Relaxed crystal structures

Cd2MnO4 (Pbam), relaxed in r2SCAN+rVV10:
{"group": "Pbam", "cell": {"a": 5.462, "b": 9.691, "c": 2.996}, "sites": [["Cd", "4g", 0.058, 0.3258, 0], ["Mn", "2b", 0, 0, 0.5], ["O", "4g", 0.2163, 0.0416, 0], ["O", "4h", 0.1265, 0.8187, 0.5]]}

Cd4MnSeS4 (I-4), relaxed in r2SCAN+rVV10:
{"group": "I-4", "cell": {"a": 9.231, "c": 5.834}, "sites": [["Cd", "8g", 0.1043, 0.2924, 0.511], ["Mn", "2a", 0, 0, 0], ["Se", "2c", 0, 0.5, 0.25], ["S", "8g", 0.0956, 0.8092, 0.7606]]}

CuCdF4 (I4/mcm), relaxed in r2SCAN+rVV10:
{"group": "I4/mcm", "cell": {"a": 5.308, "c": 10.243}, "sites": [["Cu", "4d", 0, 0.5, 0], ["Cd", "4a", 0, 0, 0.25], ["F", "16l", 0.1825, 0.6825, 0.1274]]}

Cd2NiTeO6 (P21/c), relaxed in r2SCAN+rVV10:
{"group": "P2_1/c", "cell": {"a": 5.361, "b": 5.463, "c": 9.348, "beta": 124.64}, "sites": [["Cd", "4e", 0.2344, 0.0464, 0.7471], ["Ni", "2a", 0, 0, 0], ["Te", "2d", 0.5, 0, 0.5], ["O", "4e", 0.1574, 0.1946, 0.4481], ["O", "4e", 0.2525, 0.7112, 0.4404], ["O", "4e", 0.3658, 0.0419, 0.2601]]}
